Relaxed point defects in AgHg2InS4 (Cm)

Each is one defect in a periodic cell, named by the atoms that it adds and removes. Nearby atoms may have rearranged, and its site needn't be the most stable one. Unless it was free, the lattice is the bulk crystal's, which may come from another functional.

Ag in place of one In atom (Ag7Hg12In5S24, charge -2), loosely relaxed in r2SCAN+rVV10:
48
Lattice="4.3053 -6.1833 6.4203 4.3053 6.1833 6.4203 -10.8167 -6.1833 6.3277" pbc="T T T"
In -1.595 -2.064 2.953
S -1.517 -4.114 4.422
S -1.51 -0.004 4.441
S -5.408 -4.119 5.239
S 2.09 -2.086 5.203
S 2.097 2.088 5.198
Hg 0.786 0.005 5.669
Hg 0.719 -4.125 5.752
Ag -3.23 -0.001 6.324
Ag -3.17 -4.05 6.404
S -2.905 -6.195 7.565
S 4.548 -4.129 7.805
S -2.976 -2.01 7.801
S 4.568 -0.006 7.789
S 4.548 4.12 7.803
S -7.038 -6.184 8.251
S 0.472 -4.15 8.338
S 0.511 0.005 8.295
Hg -8.396 -8.15 9.039
Hg -8.391 -4.209 9.033
Hg -1.189 -6.18 9.241
Hg -0.875 -2.068 9.187
Hg -0.871 2.08 9.202
Ag -4.716 -6.177 9.263
In 2.71 -4.128 9.375
In -4.833 -2.103 9.394
In 2.74 -0.002 9.387
S -4.81 -8.269 10.819
S -4.796 -4.102 10.826
S 2.791 -2.074 10.84
S -4.766 -0.009 10.824
S 6.391 0.001 11.637
S -1.17 -6.186 11.69
S -1.087 -2.05 11.65
Hg -2.619 -8.298 11.995
Hg -2.59 -4.056 11.988
Hg 5.027 -2.059 12.17
Hg -2.531 0.002 12.155
Ag -6.488 -8.264 12.701
Ag -6.485 -4.116 12.703
Ag -6.491 -0.003 12.711
Ag 1.145 -2.161 12.825
S 1.333 -4.189 14.234
S -2.742 -8.242 14.673
S -2.74 -4.116 14.669
S 4.779 -2.032 14.755
Hg -4.106 -6.172 15.489
In -0.53 -4.098 15.82

Ag in place of one In atom (Ag7Hg12In5S24), loosely relaxed in r2SCAN+rVV10:
48
Lattice="4.3053 -6.1833 6.4203 4.3053 6.1833 6.4203 -10.8167 -6.1833 6.3277" pbc="T T T"
In -1.704 -2.029 3.014
S -1.618 -4.144 4.451
S -1.586 0.05 4.451
S 2.025 -2.064 5.18
S 2.134 2.067 5.178
S -5.319 -4.204 5.267
Hg 0.671 -4.132 5.615
Hg 0.712 0.034 5.597
Ag 4.138 -2.202 6.424
Ag -3.137 -4.09 6.538
Ag 3.975 1.906 6.796
S -2.843 -1.777 7.471
S 4.621 -0.174 7.828
S 4.391 4.106 7.778
S 4.643 -4.184 7.852
S -7.234 -6.27 8.09
S 0.547 0.038 8.241
S 0.525 -4.057 8.263
S -3.328 -5.462 8.64
Hg -8.6 -8.182 9.029
Hg -8.249 -4.177 9.047
In -4.648 -2.072 9.087
Hg -0.946 -1.998 9.087
Hg -0.709 2.048 9.245
Ag -5.297 -7.039 9.286
Hg -0.815 -6.014 9.285
In 2.765 -4.113 9.342
In 2.748 -0.014 9.378
S -4.215 -4.354 10.163
S -4.818 -0.18 10.737
S 2.846 -2.064 10.862
S -4.818 -8.566 11.076
S -1.203 -2.01 11.538
S 6.435 0.051 11.636
S -1.058 -6.289 11.747
Hg -2.52 -8.36 11.961
Hg -2.631 0.1 12.022
Hg -2.368 -4.18 12.121
Hg 5.139 -2.037 12.111
Ag 0.996 -2.532 12.443
Ag -6.453 0.019 12.707
Ag 1.135 -5.648 12.851
S 1.355 -3.813 14.445
S -2.66 -8.271 14.636
S -2.809 -4.115 14.671
S 4.688 -1.948 14.717
Hg -4.039 -6.249 15.503
In -0.613 -4.206 15.847

Ag in place of one In atom (Ag7Hg12In5S24, charge -1, atomic moments summing to 0.8 μB), relaxed in r2SCAN+rVV10:
48
Lattice="4.3053 -6.1833 6.4203 4.3053 6.1833 6.4203 -10.8167 -6.1833 6.3277" pbc="T T T"
In -1.599 -2.059 2.966
S -1.541 -4.121 4.439
S -1.539 -0.002 4.464
S -5.449 -4.136 5.203
S 2.115 -2.086 5.209
S 2.12 2.081 5.206
Hg 0.793 -0.001 5.61
Hg 0.732 -4.121 5.702
Ag -3.266 -4.064 6.415
Ag -3.251 0.006 6.42
S -2.921 -6.181 7.599
S 4.54 -4.126 7.809
S -2.968 -2.047 7.796
S 4.56 -0.003 7.788
S 4.541 4.122 7.808
S -7.025 -6.184 8.264
S 0.477 -4.143 8.311
S 0.514 0.002 8.264
Hg -8.401 -8.144 9.046
Hg -8.4 -4.219 9.039
Hg -1.072 -6.178 9.2
Hg -0.811 -2.054 9.175
Hg -0.81 2.059 9.177
Ag -4.685 -6.194 9.314
In 2.706 -4.131 9.391
In -4.852 -2.097 9.39
In 2.734 -0.004 9.391
S -4.798 -8.265 10.821
S -4.798 -4.108 10.814
S -4.77 -0.003 10.806
S 2.77 -2.066 10.86
S -1.138 -2.059 11.622
S 6.407 0 11.645
S -1.145 -6.186 11.661
Hg -2.603 -8.27 12.019
Hg -2.608 -4.102 12.018
Hg 5.046 -2.068 12.123
Hg -2.565 -0.009 12.184
Ag -6.446 -8.263 12.715
Ag -6.44 -4.111 12.714
Ag -6.466 -0.003 12.725
Ag 1.05 -2.112 12.832
S 1.337 -4.13 14.219
S -2.752 -8.244 14.665
S -2.751 -4.117 14.665
S 4.78 -2.037 14.732
Hg -4.122 -6.18 15.498
In -0.547 -4.091 15.813
